Relaxed surfaces of MgZn4Se5 (I-4)

Miller indices refer to the conventional cell with roughly a = 9.1 Å, c = 5.8 Å. A slab's termination, or an adsorbate's site, needn't be the most stable one. Unless it was free, the lattice is the bulk crystal's, which may come from another functional.

A (120) slab (6 Mg, 30 Se and 24 Zn atoms), relaxed in r2SCAN:
60
Lattice="5.7263 0 0 0 20.2243 0 0 0 24.551" pbc="T T F"
Se 4.206 0.043 7.004
Se 4.367 12.022 7.027
Se 4.319 4.054 7.112
Se 4.296 8.059 7.101
Se 4.383 16.273 7.052
Mg 3.178 14.148 7.625
Zn 3.178 2.058 7.736
Zn 3.185 6.053 7.747
Zn 3.195 10.074 7.732
Zn 3.193 18.228 7.699
Mg 5.636 0.008 9.118
Zn 5.64 8.106 9.125
Zn 5.615 12.099 9.108
Zn 5.621 16.184 9.14
Zn 5.637 4.056 9.156
Se 1.311 6.08 9.243
Se 1.384 2.092 9.319
Se 1.351 10.104 9.274
Se 1.275 14.144 9.283
Se 1.388 18.145 9.279
Se 4.157 12.144 11.132
Se 4.288 8.148 11.227
Se 4.218 16.18 11.207
Se 4.278 3.99 11.252
Zn 2.788 10.102 11.292
Zn 2.763 14.181 11.267
Zn 2.775 18.185 11.325
Se 4.174 20.217 11.27
Zn 2.79 2.029 11.358
Mg 2.782 6.071 11.354
Zn 5.638 0.017 13.226
Mg 5.645 12.13 13.197
Zn 5.654 16.173 13.193
Se 1.354 2.022 13.344
Zn 5.626 4.021 13.284
Zn 5.651 8.1 13.259
Se 1.424 10.054 13.324
Se 1.415 14.212 13.299
Se 1.311 18.21 13.281
Se 1.294 6.058 13.419
Se 4.247 16.11 15.232
Se 4.251 0.056 15.272
Se 4.138 4.058 15.268
Se 4.214 8.098 15.277
Se 4.174 12.122 15.308
Zn 2.758 2.018 15.411
Zn 2.752 6.103 15.443
Zn 2.777 10.095 15.426
Zn 2.774 14.146 15.395
Mg 2.772 18.194 15.433
Zn 0.332 8.127 16.819
Zn 0.321 12.149 16.804
Zn 0.314 16.143 16.815
Mg 0.315 4.054 16.926
Zn 0.33 20.198 16.852
Se 1.455 14.148 17.439
Se 1.52 1.929 17.499
Se 1.503 6.18 17.524
Se 1.433 10.143 17.45
Se 1.343 18.159 17.547

A (312) slab (6 Mg, 30 Se and 24 Zn atoms), relaxed in r2SCAN with the first 20 atoms held:
60
Lattice="7.0071 0 0 2.3275 16.5189 0 0 0 24.5783" pbc="T T F"
Se 5.869 4.147 11.207
Se 1.197 0.868 11.348
Zn 1.175 3.328 11.278
Zn 5.856 6.6 11.293
Se 3.513 7.353 11.276
Mg 3.497 9.913 11.282
Se 8.091 10.765 11.298
Zn 8.151 13.219 11.262
Se 5.831 14.043 11.282
Zn 5.815 16.505 11.295
Se 2.359 14.06 13.23
Se 4.683 0.748 13.299
Mg 4.667 3.307 13.306
Se 2.254 4.159 13.321
Zn 2.314 6.613 13.286
Se 7.001 7.437 13.306
Zn 6.985 9.899 13.318
Zn 4.672 13.241 13.302
Zn 2.346 16.513 13.316
Se 4.694 10.782 13.371
Se 1.181 0.804 7.023
Se 5.796 3.966 7.074
Se 3.317 7.418 7.099
Se 8.067 10.689 7.113
Se 5.783 14.015 7.138
Mg 5.541 6.392 7.64
Zn 0.895 3.059 7.718
Zn 3.143 9.708 7.709
Zn 7.837 12.971 7.745
Zn 5.535 16.313 7.73
Mg 0.046 0.024 9.175
Zn 4.703 3.333 9.151
Zn 2.356 6.633 9.195
Zn 7.036 9.947 9.195
Se 4.706 10.764 9.193
Zn 4.723 13.231 9.19
Se 4.641 0.869 9.314
Se 2.368 4.154 9.273
Se 7.051 7.485 9.335
Se 2.368 13.982 9.274
Se 3.544 7.473 15.246
Se 1.2 0.852 15.296
Se 8.196 10.681 15.313
Se 5.79 14.092 15.309
Zn 3.534 0.034 15.389
Zn 1.196 3.319 15.426
Se 5.888 4.18 15.39
Zn 5.869 6.662 15.399
Zn 3.547 9.935 15.407
Mg 8.202 13.243 15.408
Zn 6.635 9.7 16.85
Zn 4.378 3.048 16.874
Zn 4.329 13.018 16.871
Zn 9.058 16.308 16.855
Mg 2.029 6.398 16.95
Se 4.631 0.753 17.445
Se 2.283 3.968 17.504
Se 6.816 7.428 17.506
Se 4.575 10.722 17.474
Se 2.308 14.052 17.563

A (100) slab (3 Mg, 15 Se and 12 Zn atoms), relaxed in r2SCAN:
30
Lattice="5.7263 0 0 0 9.0446 0 0 0 28.8393" pbc="T T F"
Se 4.19 5.642 7.983
Zn 5.709 4.016 8.349
Se 1.528 2.481 8.883
Zn 5.323 7.129 9.514
Se 4.22 0.121 9.813
Mg 2.844 4.448 9.894
Zn 0.079 1.7 10.768
Se 1.438 6.385 10.853
Se 4.424 3.576 11.725
Zn 2.953 8.24 11.659
Se 1.527 0.947 12.59
Zn 0.041 5.415 12.658
Zn 2.931 2.74 13.502
Se 4.271 7.18 13.473
Mg 0.023 0 14.42
Se 1.494 4.522 14.42
Zn 2.931 6.305 15.337
Se 4.271 1.865 15.367
Zn 0.041 3.63 16.182
Se 1.527 8.097 16.249
Se 4.424 5.468 17.114
Zn 2.953 0.804 17.18
Se 1.438 2.659 17.986
Zn 0.079 7.344 18.071
Mg 2.844 4.597 18.945
Se 4.22 8.924 19.027
Zn 5.323 1.916 19.325
Se 1.528 6.564 19.957
Zn 5.709 5.029 20.49
Se 4.19 3.403 20.857

A (130) slab (8 Mg, 40 Se and 32 Zn atoms), relaxed in r2SCAN with the first 30 atoms held:
80
Lattice="11.4527 0 0 2.8632 14.3007 0 0 0 25.7606" pbc="T T F"
Se 4.237 11.744 10.821
Se 9.964 11.744 10.821
Zn 2.857 13.753 11.161
Zn 8.583 13.753 11.161
Se 1.432 1.43 11.45
Se 7.158 1.43 11.45
Zn 5.72 3.408 11.74
Zn 11.446 3.408 11.74
Se 1.374 5.417 12.08
Se 7.1 5.417 12.08
Zn 5.733 7.44 12.332
Zn 11.459 7.44 12.332
Se 7.216 9.381 12.577
Se 12.942 9.381 12.577
Mg 5.726 11.441 12.88
Mg 11.453 11.441 12.88
Se 7.216 13.5 13.184
Se 12.942 13.5 13.184
Zn 2.869 1.141 13.428
Zn 8.596 1.141 13.428
Se 4.237 3.164 13.681
Se 9.964 3.164 13.681
Zn 2.857 5.172 14.021
Zn 8.583 5.172 14.021
Se 4.295 7.15 14.31
Se 10.021 7.15 14.31
Zn 2.857 9.128 14.6
Zn 8.583 9.128 14.6
Se 4.237 11.137 14.94
Se 9.964 11.137 14.94
Se 7.691 2.039 7.234
Se 1.366 2.091 7.36
Mg 10.322 1.834 7.808
Se 7.237 6.052 7.815
Se 1.664 6.201 7.851
Zn 6.392 3.845 8.178
Zn 12.1 4.157 8.267
Se 13.037 9.995 8.438
Se 7.26 10.005 8.458
Zn 6.147 7.923 8.784
Zn 11.893 7.95 8.849
Se 7.243 14 9.102
Se 12.872 13.908 9.154
Zn 8.085 1.106 9.339
Zn 2.783 1.534 9.333
Zn 11.791 11.766 9.303
Zn 6.147 11.924 9.338
Se 4.436 3.534 9.624
Se 10.157 3.693 9.695
Mg 8.591 5.702 9.942
Mg 2.98 5.646 9.986
Se 4.346 7.776 10.355
Se 10.051 7.78 10.358
Zn 2.858 9.734 10.517
Zn 8.539 9.736 10.504
Zn 2.856 13.154 15.25
Zn 8.539 13.138 15.252
Se 1.473 0.81 15.42
Se 7.195 0.795 15.388
Mg 5.829 2.924 15.78
Mg 11.46 2.884 15.816
Se 1.575 4.884 16.068
Se 7.293 5.033 16.13
Zn 5.643 7.021 16.424
Zn 10.931 7.533 16.424
Zn 6.146 10.908 16.409
Zn 11.792 11.172 16.466
Se 12.868 9.015 16.61
Se 7.249 8.845 16.657
Zn 3.311 0.569 16.927
Zn 8.994 0.726 16.964
Se 7.275 12.803 17.295
Se 13.019 12.967 17.329
Zn 3.505 4.395 17.504
Zn 9.254 4.773 17.575
Se 4.522 2.345 17.911
Se 10.098 2.569 17.948
Mg 1.736 6.759 17.927
Se 4.225 6.471 18.396
Se 10.554 6.573 18.519
